Relaxed point defects in Ca5Sb3F (Pnma)

Each is one defect in a periodic cell, named by the atoms that it adds and removes. Nearby atoms may have rearranged, and its site needn't be the most stable one. Unless it was free, the lattice is the bulk crystal's, which may come from another functional.

One interstitial H atom (Ca40F8HSb24, charge +1), loosely relaxed in r2SCAN:
73
Lattice="0 -9.6608 -8.3628 0 9.6608 -8.3628 12.4464 0 -8.3628" pbc="T T T"
Sb 10.311 0.177 -21.518
Ca 12.346 -2.439 -21.183
Ca 8.876 -2.43 -19.695
Ca 9.048 2.407 -19.417
Ca 5.313 -0.422 -19.311
F 11.14 -2.42 -19.234
Ca 11.519 -4.447 -18.332
Ca 11.506 -0.395 -18.334
Ca 11.479 5.208 -18.316
Sb 12.213 -7.253 -17.388
Sb 12.23 2.405 -17.389
Sb 8.333 -4.67 -17.349
Sb 8.29 -0.193 -17.326
Sb 8.334 5.005 -17.349
Ca 6.32 2.43 -17.019
Ca 6.142 -2.468 -16.435
Sb 3.909 0.162 -16.219
Ca 9.759 -7.24 -15.515
Ca 9.795 2.445 -15.52
Ca 9.599 -2.444 -15.236
Ca 9.608 7.242 -15.235
F 7.494 -7.25 -15.06
H 5.055 0.935 -15.071
F 7.524 2.405 -15.066
Ca 0.757 0.394 -15.019
Ca 7.12 -5.227 -14.151
F 1.251 2.413 -14.184
Ca 7.138 4.43 -14.16
Ca 7.315 0.397 -14.071
Ca 3.327 -2.49 -14.025
Ca 3.511 2.45 -13.693
Sb 10.3 -5.012 -13.156
Sb 6.41 -2.388 -13.246
Sb 10.369 0.175 -13.165
Sb 10.323 4.644 -13.162
Sb 6.437 7.232 -13.214
Ca 12.356 -2.448 -12.822
Ca 0.061 2.433 -12.224
Sb 2.129 4.959 -11.951
Sb 5.992 -7.255 -11.86
Sb 2.112 -4.657 -11.914
Sb 2.124 -0.188 -11.943
Sb 6.014 2.394 -11.88
Ca 8.875 -2.411 -11.338
Ca 9.082 2.408 -11.03
Ca 5.32 -4.438 -10.926
F 11.146 -2.429 -10.874
Ca 5.293 -0.405 -10.928
Ca 5.356 5.203 -10.922
F 4.925 -2.426 -10.01
Ca 11.57 -0.408 -9.978
F 4.906 7.225 -9.998
Ca 2.817 -7.136 -9.888
Ca 2.837 2.385 -9.838
Ca 2.656 -2.415 -9.568
Ca 2.629 7.014 -9.636
Sb 8.347 -0.193 -8.983
Ca 6.3 2.387 -8.652
Ca 6.137 -2.42 -8.063
Sb 4.101 -5.038 -7.724
Sb 0.212 -2.422 -7.679
Sb 4.086 0.16 -7.724
Sb 4.089 4.624 -7.736
Sb 0.26 7.234 -7.673
Ca 0.893 -5.233 -6.75
Ca 0.898 0.378 -6.729
Ca 0.897 4.408 -6.723
Ca 7.131 0.379 -5.802
F 1.295 2.385 -5.805
Ca 3.376 -2.424 -5.664
Ca 3.562 2.39 -5.387
Ca 0.079 2.407 -3.866
Sb 2.134 -0.213 -3.455

One interstitial H atom (Ca40F8HSb24, charge -1), loosely relaxed in r2SCAN:
73
Lattice="0 -9.6608 -8.3628 0 9.6608 -8.3628 12.4464 0 -8.3628" pbc="T T T"
Sb 10.346 0.203 -21.542
Ca 12.362 -2.457 -21.154
Ca 8.894 -2.396 -19.718
Ca 9.053 2.37 -19.363
Ca 5.312 -0.403 -19.315
F 11.153 -2.454 -19.201
Ca 11.553 -0.419 -18.314
Ca 11.517 5.222 -18.315
Ca 11.443 -4.468 -18.158
Sb 12.273 -7.341 -17.466
Sb 8.182 -4.654 -17.487
Sb 12.229 2.415 -17.388
Sb 8.372 -0.217 -17.329
Sb 8.34 5.005 -17.325
Ca 6.318 2.397 -17.012
Ca 6.154 -2.407 -16.438
Sb 4.091 0.184 -16.1
H 10.983 -4.861 -16.039
Ca 9.844 -6.875 -15.609
Ca 9.789 2.416 -15.5
Ca 9.752 -2.787 -15.354
Ca 9.595 7.238 -15.242
F 7.562 -7.199 -15.113
Ca 0.858 0.401 -15.082
F 7.517 2.403 -15.061
Ca 7.041 -5.239 -14.155
Ca 7.194 0.347 -14.185
F 1.229 2.447 -14.209
Ca 7.133 4.448 -14.177
Ca 3.351 -2.404 -14.028
Ca 3.503 2.484 -13.787
Sb 6.415 -2.427 -13.21
Sb 10.336 0.17 -13.173
Sb 10.326 4.652 -13.157
Sb 6.435 7.272 -13.245
Sb 10.269 -5.016 -13.008
Ca 12.384 -2.381 -12.814
Ca 0.094 2.418 -12.222
Sb 6.024 -7.256 -11.872
Sb 2.144 -4.655 -11.927
Sb 2.11 -0.184 -11.919
Sb 5.969 2.405 -11.917
Sb 2.102 5.014 -11.916
Ca 8.879 -2.427 -11.348
Ca 9.044 2.378 -11.096
Ca 5.32 -4.453 -10.9
F 11.15 -2.424 -10.878
Ca 5.305 -0.392 -10.939
Ca 5.299 5.226 -10.942
F 4.944 -2.415 -10.023
Ca 11.494 -0.411 -9.977
F 4.925 7.248 -10.022
Ca 2.836 -7.249 -9.862
Ca 2.839 2.415 -9.873
Ca 2.676 -2.435 -9.604
Ca 2.658 7.258 -9.578
Sb 8.335 -0.185 -9.012
Ca 6.316 2.401 -8.683
Ca 6.149 -2.401 -8.076
Sb 4.089 -5.013 -7.757
Sb 4.121 0.203 -7.75
Sb 0.347 -2.323 -7.651
Sb 4.095 4.647 -7.734
Sb 0.217 7.248 -7.673
Ca 0.613 -5.219 -6.784
Ca 0.948 0.44 -6.721
Ca 0.926 4.451 -6.742
Ca 7.241 0.425 -5.837
F 1.31 2.448 -5.814
Ca 3.342 -2.449 -5.705
Ca 3.578 2.409 -5.375
Ca 0.094 2.432 -3.87
Sb 2.154 -0.189 -3.576
